Relaxed point defects in CdBe3Se4 (I-42m)

Each is one defect in a periodic cell, named by the atoms that it adds and removes. Nearby atoms may have rearranged, and its site needn't be the most stable one. Unless it was free, the lattice is the bulk crystal's, which may come from another functional.

As in place of one Se atom (AsBe18Cd6Se23, charge +1), loosely relaxed in r2SCAN+rVV10:
48
Lattice="2.7077 -8.1231 -5.3184 2.7077 8.1231 -5.3184 8.1231 -2.7077 5.3184" pbc="T T T"
Be 5.407 -2.686 -8.032
Se 4.144 -4.192 -6.898
Se 6.599 -1.204 -6.769
Se 4.219 1.195 -6.775
Be 5.309 -5.507 -5.659
Cd 8.12 -2.696 -5.363
Cd 2.883 -7.951 -5.3
Be 5.393 -0.014 -5.32
Cd 2.712 2.707 -5.313
Cd 8.12 2.704 -5.261
Be 10.876 -0.039 -5.229
Be 5.401 5.482 -5.241
Se 12.1 -4.129 -3.922
Se 4.178 -1.256 -3.918
Se 6.599 1.168 -3.86
Se 4.208 4.228 -3.858
Se 6.269 -4.567 -3.79
Se 9.597 -1.252 -3.838
As 4.463 -6.359 -3.627
Be 10.835 -2.734 -2.658
Be 2.672 -0.055 -2.734
Be 8.088 -0.027 -2.651
Be 5.403 2.692 -2.701
Be 5.523 -8.097 -2.565
Be 8.123 -5.556 -2.611
Be 2.723 -5.322 -2.553
Be 5.272 -2.727 -2.619
Be 10.801 2.711 -2.609
Be 8.141 5.402 -2.618
Se 3.908 1.433 -1.566
Se 9.276 -3.955 -1.511
Se 6.871 -1.577 -1.509
Se 9.357 -9.318 -1.412
Se 1.504 -1.478 -1.419
Se 9.297 1.484 -1.443
Se 6.883 3.878 -1.438
Se 6.974 -6.957 -1.31
Se 3.879 -3.856 -1.313
Cd 10.758 -5.476 -0.026
Be 8.083 -2.752 -0.035
Cd 5.397 -0.033 -0.033
Be 8.142 2.723 -0.011
Se 9.295 -1.536 1.399
Se 6.906 1.507 1.407
Se 9.318 -6.922 1.542
Se 6.923 -3.911 1.493
Se 3.937 -1.486 1.531
Be 8.079 -0.023 2.585

As in place of one Se atom (AsBe18Cd6Se23, charge +3), relaxed in r2SCAN+rVV10:
48
Lattice="2.7077 -8.1231 -5.3184 2.7077 8.1231 -5.3184 8.1231 -2.7077 5.3184" pbc="T T T"
Be 5.73 -2.391 -8.273
Be 8.479 -0.382 -7.666
Se 4.297 1.267 -6.881
Se 6.681 -1.174 -6.751
Se 3.913 -4.536 -6.375
Be 5.873 -5.212 -5.832
Be 5.428 0.096 -5.361
Cd 8.117 -2.778 -5.263
Be 5.412 5.436 -5.287
Cd 2.851 -8.123 -5.239
Be 10.797 -0.021 -5.25
As 4.07 -5.834 -4.259
Se 4.227 -1.17 -3.957
Se 6.682 1.188 -3.914
Se 4.229 4.184 -3.863
Se 6.343 -4.495 -3.819
Se 12.079 -4.235 -3.822
Se 9.598 -1.243 -3.843
Be 10.857 -2.687 -2.655
Be 2.687 -0.041 -2.736
Be 8.112 -0.014 -2.652
Be 5.531 2.667 -2.721
Be 8.187 -5.584 -2.631
Be 2.576 -5.086 -2.633
Be 5.296 -2.613 -2.636
Be 10.729 2.761 -2.587
Be 8.131 5.31 -2.577
Se 9.247 -3.902 -1.555
Se 4.049 1.412 -1.623
Se 6.883 -1.529 -1.503
Se 6.916 -6.946 -1.417
Se 3.908 -3.835 -1.402
Se 1.532 -1.493 -1.435
Se 9.308 1.473 -1.428
Se 6.896 3.831 -1.37
Se 9.288 -9.43 -1.311
Cd 5.428 -5.369 0.01
Be 8.073 -2.717 -0.03
Cd 5.478 -0.002 0.026
Cd 10.842 -0.033 -0.031
Be 8.162 2.624 0.039
Cd 10.651 -5.251 0.065
Se 9.325 -1.537 1.427
Se 9.164 -6.802 1.48
Se 6.91 -3.891 1.483
Se 4.001 -1.565 1.476
Se 7.01 1.426 1.536
Be 8.027 -0.233 2.698

As in place of one Se atom (AsBe18Cd6Se23, charge +2, atomic moments summing to 0.7 μB), relaxed in r2SCAN+rVV10:
48
Lattice="2.7077 -8.1231 -5.3184 2.7077 8.1231 -5.3184 8.1231 -2.7077 5.3184" pbc="T T T"
Be 5.407 -2.68 -8.024
Be 8.228 0.014 -7.852
Be 5.417 2.807 -7.847
Se 4.152 -4.183 -6.898
Se 6.594 -1.192 -6.765
Se 4.229 1.194 -6.783
Be 5.317 -5.495 -5.645
Cd 8.119 -2.708 -5.356
Cd 2.891 -7.94 -5.293
Be 5.391 -0.008 -5.286
Cd 2.71 2.713 -5.313
Cd 8.121 2.708 -5.266
Be 10.88 -0.037 -5.196
Be 5.398 5.491 -5.197
Se 12.11 -4.118 -3.924
Se 4.17 -1.256 -3.919
Se 6.608 1.178 -3.859
Se 4.204 4.224 -3.855
Se 6.269 -4.562 -3.775
Se 9.599 -1.25 -3.834
As 4.464 -6.364 -3.627
Be 10.833 -2.735 -2.653
Be 2.683 -0.044 -2.731
Be 5.405 2.694 -2.689
Be 8.128 -5.555 -2.617
Be 5.272 -2.718 -2.619
Be 8.089 -0.027 -2.645
Be 10.806 2.72 -2.604
Be 8.142 5.407 -2.608
Se 3.911 1.44 -1.564
Se 9.273 -3.949 -1.519
Se 6.881 -1.583 -1.513
Se 9.302 1.493 -1.456
Se 9.357 -9.303 -1.42
Se 1.522 -1.482 -1.424
Se 6.899 3.875 -1.444
Se 6.987 -6.964 -1.316
Se 3.865 -3.843 -1.318
Cd 10.763 -5.465 -0.034
Be 8.092 -2.747 -0.016
Cd 5.409 -0.03 -0.042
Be 8.152 2.725 0.014
Se 9.306 -1.527 1.4
Se 6.91 1.505 1.402
Se 9.334 -6.913 1.542
Se 6.921 -3.905 1.488
Se 3.947 -1.464 1.531
Be 8.09 -0.009 2.585

As in place of one Se atom (AsBe36Cd12Se47, charge -1), relaxed in r2SCAN+rVV10:
96
Lattice="-8.1231 -8.1231 -5.3184 8.1231 -8.1231 -5.3184 5.4154 -5.4154 10.6367" pbc="T T T"
Cd 0.087 -16.163 -10.537
As 1.559 -14.693 -9.151
Be 0.052 -13.569 -8.012
Se -4.214 -12.023 -6.774
Se 1.2 -12.002 -6.757
Cd 2.71 -18.954 -5.31
Cd -2.7 -13.533 -5.321
Cd 2.704 -13.54 -5.348
Be -5.415 -10.818 -5.32
Be 0.007 -10.814 -5.314
Be 5.424 -10.826 -5.312
Cd -2.728 -8.115 -5.308
Cd 2.717 -8.12 -5.312
Se 4.22 -17.445 -3.864
Se 1.208 -15.044 -3.874
Se -1.192 -12.03 -3.863
Se 4.213 -12.037 -3.87
Se -4.21 -9.642 -3.854
Se 1.205 -9.62 -3.855
Se 6.62 -9.629 -3.879
Se -1.195 -6.61 -3.866
Se 4.226 -6.615 -3.858
Be 2.714 -16.241 -2.666
Be 0.012 -13.539 -2.668
Be 5.413 -13.539 -2.659
Be -2.703 -10.829 -2.665
Be 2.715 -10.833 -2.662
Be 8.118 -10.813 -2.658
Be -5.444 -8.076 -2.69
Be 0.004 -8.114 -2.657
Be 5.439 -8.13 -2.658
Be 2.719 -5.411 -2.66
Be -2.706 -5.407 -2.65
Se 1.517 -17.755 -1.461
Se -1.497 -14.734 -1.455
Se 1.52 -12.344 -1.456
Se 6.922 -12.339 -1.458
Se 3.911 -9.323 -1.457
Se 1.515 -6.915 -1.452
Se -1.493 -3.901 -1.452
Se 3.925 -20.166 -1.444
Se 3.917 -14.745 -1.447
Se -3.9 -12.335 -1.449
Se -1.492 -9.325 -1.449
Se 9.326 -9.338 -1.439
Se -3.878 -6.924 -1.438
Se 6.916 -6.922 -1.441
Be 2.723 -18.957 -0.003
Cd 5.424 -16.27 0.007
Cd 0.012 -16.247 0.003
Be -2.699 -13.534 0.003
Be 2.718 -13.542 0.003
Be 8.125 -13.535 -0.001
Cd 0.015 -10.833 0.004
Cd 5.425 -10.825 -0.003
Be -2.694 -8.117 0.006
Be 2.722 -8.113 -0.001
Be 8.123 -8.128 -0.009
Cd 0.011 -5.404 0.007
Se 6.928 -14.738 1.449
Se 3.922 -12.337 1.448
Se 1.522 -9.311 1.448
Se 3.897 -17.752 1.464
Se 1.511 -14.735 1.455
Se -1.502 -12.336 1.456
Se 9.326 -12.34 1.456
Se 6.928 -9.323 1.46
Se -1.496 -6.916 1.456
Se 3.917 -6.915 1.462
Se 1.514 -3.899 1.463
Be 2.715 -16.244 2.655
Be 8.132 -16.246 2.668
Be 0.002 -13.537 2.67
Be 5.42 -13.545 2.657
Be 10.847 -13.523 2.673
Be -2.708 -10.83 2.67
Be 2.712 -10.835 2.653
Be 8.127 -10.833 2.662
Be 0.003 -8.119 2.66
Be 5.422 -8.123 2.663
Be 2.711 -5.408 2.665
Se 1.212 -12.017 3.848
Se -1.185 -9.621 3.847
Se -1.208 -15.034 3.872
Se 4.21 -15.03 3.872
Se 9.64 -15.037 3.867
Se 6.617 -12.033 3.865
Se 4.22 -9.63 3.861
Se 1.211 -6.614 3.869
Be -0.014 -10.845 5.343
Be 5.422 -10.828 5.319
Cd 2.724 -8.116 5.325
Se 1.222 -9.611 6.777
Se 6.623 -9.628 6.773
Se 4.229 -6.604 6.776
Be 5.433 -8.106 7.99

As in place of one Se atom (AsBe36Cd12Se47, atomic moments summing to 0.6 μB), relaxed in r2SCAN+rVV10:
96
Lattice="-8.1231 -8.1231 -5.3184 8.1231 -8.1231 -5.3184 5.4154 -5.4154 10.6367" pbc="T T T"
As 1.594 -14.656 -9.087
Be 0.02 -13.521 -7.967
Se -1.2 -15.041 -6.764
Se -4.214 -12.028 -6.765
Se 1.195 -12.004 -6.727
Cd 2.725 -13.527 -5.306
Be -5.403 -10.83 -5.304
Be -0.008 -10.809 -5.293
Be 5.436 -10.815 -5.325
Cd -2.722 -8.122 -5.305
Cd 2.714 -8.124 -5.312
Se 4.214 -17.451 -3.869
Se 1.207 -15.046 -3.867
Se -1.197 -12.032 -3.851
Se 4.243 -12.012 -3.861
Se 6.657 -9.595 -3.884
Se -1.2 -6.618 -3.859
Se 4.22 -6.613 -3.864
Se -4.199 -9.643 -3.844
Se 1.206 -9.621 -3.849
Be 2.714 -16.245 -2.662
Be 0.009 -13.541 -2.659
Be 5.426 -13.536 -2.656
Be 2.719 -10.827 -2.657
Be 8.136 -10.823 -2.659
Be 5.432 -8.113 -2.661
Be 2.715 -5.414 -2.655
Be -2.7 -10.839 -2.649
Be -5.398 -8.109 -2.649
Be 0.001 -8.123 -2.649
Be -2.712 -5.446 -2.643
Se 1.517 -17.755 -1.455
Se 3.923 -14.744 -1.454
Se 1.519 -12.34 -1.456
Se 6.937 -12.338 -1.457
Se 3.923 -9.319 -1.461
Se 1.514 -6.921 -1.455
Se -1.512 -3.912 -1.463
Se 3.919 -20.152 -1.447
Se -1.494 -9.333 -1.441
Se 9.328 -9.33 -1.444
Se -3.88 -6.934 -1.414
Be 2.716 -18.948 0.009
Cd 5.423 -16.263 0.002
Be 2.72 -13.542 -0.006
Be 8.126 -13.545 0.005
Cd 0.004 -10.847 0.004
Cd 5.427 -10.828 -0.002
Be -2.684 -8.134 0.019
Be 2.72 -8.12 -0.007
Be 8.123 -8.125 0.001
Cd 0.007 -5.41 -0.003
Cd 5.412 -5.411 0.016
Se 1.514 -14.748 1.439
Se -1.516 -12.357 1.442
Se 3.922 -12.342 1.445
Se 1.518 -9.323 1.439
Se 3.901 -17.743 1.469
Se 6.923 -14.744 1.457
Se 9.324 -12.348 1.465
Se 6.926 -9.324 1.466
Se -1.492 -6.916 1.456
Se 3.907 -6.928 1.462
Se 1.516 -3.912 1.461
Be 0.006 -13.555 2.633
Be -2.717 -10.836 2.637
Be 2.719 -10.834 2.636
Be 0.013 -8.118 2.64
Be 8.098 -16.253 2.676
Be 2.708 -16.241 2.664
Be 5.415 -13.543 2.663
Be 10.834 -13.547 2.665
Be 8.127 -10.834 2.666
Be 5.413 -8.125 2.667
Be 2.713 -5.423 2.669
Se 1.219 -12.051 3.816
Se -1.21 -9.618 3.811
Se 9.629 -15.053 3.859
Se -1.187 -15.047 3.865
Se 4.207 -15.033 3.877
Se 6.616 -12.034 3.868
Se 4.205 -9.637 3.872
Se 1.205 -6.632 3.877
Se 6.619 -6.62 3.863
Se 4.217 -4.225 3.871
Be -0.057 -10.892 5.188
Cd -2.619 -13.465 5.325
Be 5.414 -10.835 5.322
Cd 8.123 -8.134 5.315
Be 5.405 -5.436 5.315
Cd 2.707 -2.72 5.324
Cd 2.661 -8.181 5.358
Se 1.116 -9.72 6.795
Se 6.616 -9.636 6.777
Se 4.199 -6.64 6.772
Be 5.415 -8.128 7.98
